Relaxed surfaces of ZnGeN2 (Pna21)

Miller indices refer to the conventional cell with roughly a = 5.5 Å, b = 6.4 Å, c = 5.2 Å. A slab's termination, or an adsorbate's site, needn't be the most stable one. Unless it was free, the lattice is the bulk crystal's, which may come from another functional.

A (013) slab (28 Ge, 56 N and 28 Zn atoms), relaxed in r2SCAN with the first 42 atoms held:
112
Lattice="5.4466 0 0 0 19.9604 0 0 0 25.3038" pbc="T T F"
N 3.257 6.559 10.676
N 4.913 16.539 10.676
Ge 2.306 4.96 10.825
Ge 0.417 14.94 10.825
N 0.36 8.157 10.927
N 2.363 18.137 10.927
Ge 5.029 6.505 11.241
Ge 3.141 16.486 11.241
N 3.083 9.893 11.394
N 5.087 19.874 11.394
Zn 2.267 8.058 11.655
Zn 0.456 18.038 11.655
N 2.19 1.422 11.979
N 0.533 11.402 11.979
Zn 4.991 9.614 12.073
Zn 3.179 19.594 12.073
N 4.913 2.782 12.346
N 3.257 12.763 12.346
Ge 0.417 1.184 12.495
Ge 2.306 11.164 12.495
N 2.363 4.381 12.596
N 0.36 14.361 12.596
Ge 3.141 2.729 12.911
Ge 5.029 12.709 12.911
N 5.087 6.117 13.064
N 3.083 16.098 13.064
Zn 0.456 4.281 13.324
Zn 2.267 14.262 13.324
N 2.19 7.626 13.649
N 0.533 17.606 13.649
Zn 3.179 5.838 13.743
Zn 4.991 15.818 13.743
N 4.913 8.986 14.015
N 3.257 18.967 14.015
Ge 0.417 7.388 14.165
Ge 2.306 17.368 14.165
N 0.36 0.605 14.266
N 2.363 10.585 14.266
Ge 3.141 8.933 14.581
Ge 5.029 18.914 14.581
N 3.083 2.341 14.734
N 5.087 12.321 14.734
N 2.154 2.801 6.926
N 0.57 12.782 6.926
N 4.863 4.141 7.284
N 3.307 14.121 7.284
Zn 2.858 1.19 7.494
Zn 5.312 11.17 7.494
Ge 0.512 2.837 7.674
N 2.305 5.713 7.722
Ge 2.211 12.817 7.674
N 0.418 15.693 7.722
Ge 3.135 4.152 7.884
Ge 5.035 14.133 7.884
Zn 0.441 5.75 8.09
N 5 7.415 8.133
Zn 2.282 15.73 8.09
N 3.17 17.395 8.133
Zn 3.124 7.257 8.51
Zn 5.045 17.237 8.51
N 2.126 8.986 8.606
N 0.598 18.966 8.606
N 3.306 0.293 9.044
N 4.864 10.273 9.044
Ge 0.408 8.639 9.119
Ge 2.315 18.619 9.119
N 0.377 1.946 9.274
N 2.346 11.926 9.274
Ge 5.109 0.236 9.539
Ge 3.061 10.216 9.539
N 3.089 3.656 9.741
N 5.081 13.636 9.741
Zn 2.301 1.856 10.051
Zn 0.423 11.837 10.051
N 0.53 5.184 10.323
N 2.193 15.164 10.323
Zn 4.974 3.448 10.419
Zn 3.196 13.428 10.419
Zn 2.239 0.501 14.973
Zn 0.485 10.482 14.973
N 0.526 3.867 15.3
N 2.197 13.847 15.3
Zn 5.025 2.075 15.392
Zn 3.145 12.055 15.392
N 3.255 5.211 15.698
N 4.915 15.191 15.698
Ge 2.288 3.632 15.839
Ge 0.436 13.612 15.839
N 0.355 6.805 15.949
N 2.368 16.785 15.949
Ge 5.019 5.142 16.355
Zn 2.279 6.736 16.42
N 3.065 8.534 16.422
Ge 3.151 15.122 16.355
Zn 0.445 16.716 16.42
N 5.105 18.514 16.422
Zn 4.973 8.327 16.859
Zn 3.197 18.307 16.859
N 0.542 9.964 17.084
N 2.181 19.944 17.084
N 4.942 1.404 17.438
N 3.228 11.384 17.438
Ge 3.149 1.429 17.55
N 2.28 2.968 17.57
Ge 5.021 11.41 17.55
N 0.443 12.948 17.57
Ge 2.345 9.638 17.879
Ge 0.378 19.618 17.879
Zn 0.367 3.091 18.08
N 5.153 4.844 18.12
Zn 2.356 13.072 18.08
N 3.017 14.824 18.12

A (010) slab (12 Ge, 24 N and 12 Zn atoms), relaxed in r2SCAN with the first 24 atoms held:
48
Lattice="5.1877 0 0 0 5.4466 0 0 0 31.8053" pbc="T T F"
N 4.455 2.363 11.791
Zn 5.183 0.456 11.884
Ge 2.594 2.306 11.89
N 2.034 0.533 11.986
N 2.034 3.257 13.395
Zn 5.183 3.179 13.496
Ge 2.594 5.029 13.49
N 4.455 5.087 13.589
N 1.861 0.36 15.003
Ge 0 0.417 15.102
Zn 2.59 2.267 15.097
N 4.628 2.19 15.198
N 4.628 4.913 16.607
Ge 0 3.141 16.703
Zn 2.59 4.991 16.709
N 1.861 3.083 16.802
N 4.455 2.363 18.216
Zn 5.183 0.456 18.309
Ge 2.594 2.306 18.315
N 2.034 0.533 18.41
N 2.034 3.257 19.82
Zn 5.183 3.179 19.921
Ge 2.594 5.029 19.915
N 4.455 5.087 20.014
N 2.026 3.166 6.903
Zn 0.148 3.275 7.203
N 4.435 5.03 7.195
Ge 2.682 4.735 7.329
N 1.851 0.372 8.564
Zn 2.6 2.23 8.597
Ge 5.174 0.417 8.656
N 4.625 2.184 8.766
N 4.634 4.915 10.19
Ge 0.005 3.138 10.281
Zn 2.594 4.983 10.312
N 1.867 3.074 10.368
N 1.867 0.351 21.437
Ge 0.005 0.414 21.525
Zn 2.594 2.26 21.494
N 4.634 2.192 21.615
N 4.625 4.907 23.039
Ge 5.174 3.14 23.15
N 1.851 3.095 23.241
Zn 2.6 4.953 23.208
Ge 2.682 2.012 24.476
Zn 0.148 0.551 24.602
N 4.435 2.307 24.611
N 2.026 0.443 24.903

A (100) slab (12 Ge, 24 N and 12 Zn atoms), relaxed in r2SCAN with the first 22 atoms held:
48
Lattice="5.1877 0 0 0 6.4248 0 0 0 28.623" pbc="T T F"
Ge 0 2.406 10.644
Zn 5.183 5.624 10.682
N 2.034 5.523 10.76
N 4.628 2.311 12.417
Zn 2.59 2.412 12.494
Ge 2.594 5.619 12.532
N 4.455 5.718 12.59
N 1.861 0.707 13.31
Ge 0 0.806 13.367
Zn 5.183 4.013 13.406
N 2.034 4.114 13.483
N 4.628 0.902 15.14
Zn 2.59 0.8 15.217
N 4.455 3.919 15.313
Ge 2.594 4.018 15.256
N 1.861 2.505 16.033
Ge 0 2.406 16.091
Zn 5.183 5.624 16.129
N 2.034 5.523 16.206
N 4.628 2.311 17.863
Zn 2.59 2.412 17.94
Ge 2.594 5.619 17.979
N 4.647 2.359 6.946
Zn 2.782 2.433 7.235
N 4.466 5.719 7.226
Ge 2.729 5.679 7.423
N 1.848 0.767 7.819
Ge 5.158 0.904 7.835
Zn 0.009 3.978 7.835
N 2.022 4.123 8.046
N 4.659 0.893 9.701
Zn 2.632 0.816 9.829
N 4.465 3.927 9.886
Ge 2.622 4.008 9.855
N 1.865 2.5 10.589
N 4.459 5.712 18.034
N 1.872 0.714 18.737
Ge 0.028 0.796 18.768
Zn 0.038 4.028 18.794
N 2.065 4.105 18.922
N 4.616 0.911 20.577
Zn 2.603 0.766 20.788
N 4.442 3.979 20.804
Ge 2.564 4.116 20.788
Ge 0.135 2.466 21.2
N 1.872 2.506 21.397
Zn 0.188 5.645 21.388
N 2.053 5.572 21.677

A (120) slab (24 Ge, 48 N and 24 Zn atoms), relaxed in r2SCAN with the first 32 atoms held:
96
Lattice="5.1877 0 0 0 12.6468 0 0 0 28.9582" pbc="T T F"
N 1.861 7.702 12.504
Zn 5.183 1.414 12.633
Ge 0 4.542 12.613
Ge 0 7.701 12.618
Zn 5.183 10.896 12.638
N 2.034 11.014 12.59
N 1.861 4.442 12.669
N 2.034 1.429 12.76
N 4.628 6.118 13.432
N 4.455 3.104 13.522
Ge 2.594 3.004 13.578
Zn 2.59 6.133 13.558
N 4.628 9.179 13.601
Zn 2.59 9.297 13.553
Ge 2.594 12.492 13.573
N 4.455 12.491 13.687
N 1.861 12.393 15.271
Zn 5.183 2.941 15.405
N 2.034 3.059 15.357
Zn 5.183 6.105 15.4
N 1.861 9.134 15.436
Ge 0 9.234 15.38
Ge 0 12.392 15.385
N 2.034 6.12 15.527
N 4.628 10.809 16.199
Zn 2.59 1.342 16.32
Ge 2.594 4.537 16.34
Ge 2.594 7.696 16.345
N 4.455 7.795 16.289
Zn 2.59 10.824 16.325
N 4.628 1.224 16.368
N 4.455 4.536 16.454
N 2.033 1.652 7.001
N 1.923 10.967 6.952
N 2.028 4.677 7.242
N 1.872 7.704 7.185
Zn 0.177 1.502 7.298
Zn 0.123 4.648 7.376
Ge 0.144 7.817 7.42
Ge 0.254 10.971 7.361
Zn 2.617 12.628 7.756
N 4.438 6.348 7.939
Zn 2.607 9.419 7.895
N 4.593 9.4 7.863
Ge 2.563 3.057 7.962
Ge 2.569 6.213 8.003
N 4.441 3.083 8.149
N 4.605 12.434 8.062
N 1.865 3.027 9.753
N 2.049 6.323 9.822
Ge 0.015 3 9.863
Zn 0.023 6.179 9.935
N 1.851 12.404 9.89
Ge 0.008 12.515 9.875
Zn 0.017 9.397 9.973
N 2.036 9.384 9.973
N 4.609 1.431 10.672
Zn 2.568 1.442 10.759
N 4.621 4.486 10.833
Zn 2.582 4.59 10.774
Ge 2.585 7.806 10.795
Ge 2.572 10.976 10.79
N 4.44 11.067 10.752
N 4.456 7.794 10.907
N 1.862 4.444 18.051
N 2.027 7.752 18.126
N 1.846 1.171 18.206
Ge 5.165 1.262 18.168
Ge 5.179 4.432 18.163
Zn 5.176 7.647 18.184
Zn 5.162 10.796 18.199
N 2.015 10.807 18.286
Zn 2.61 2.841 18.986
N 4.629 2.853 18.985
Zn 2.617 6.059 19.023
N 4.643 5.915 19.136
Ge 2.609 9.238 19.096
Ge 2.602 12.369 19.083
N 4.445 12.481 19.068
N 4.458 9.211 19.206
N 1.847 9.155 20.809
N 2.011 12.45 20.896
N 1.844 5.89 21.019
Ge 5.163 6.025 20.955
Ge 5.157 9.18 20.997
Zn 0.014 2.819 21.063
N 1.999 2.838 21.096
Zn 0.024 12.257 21.203
Ge 2.738 4.421 21.539
Ge 2.848 1.266 21.597
Zn 2.717 7.59 21.582
N 4.622 7.561 21.716
Zn 2.771 10.736 21.66
N 4.466 4.534 21.773
N 4.517 1.271 22.006
N 4.627 10.586 21.957
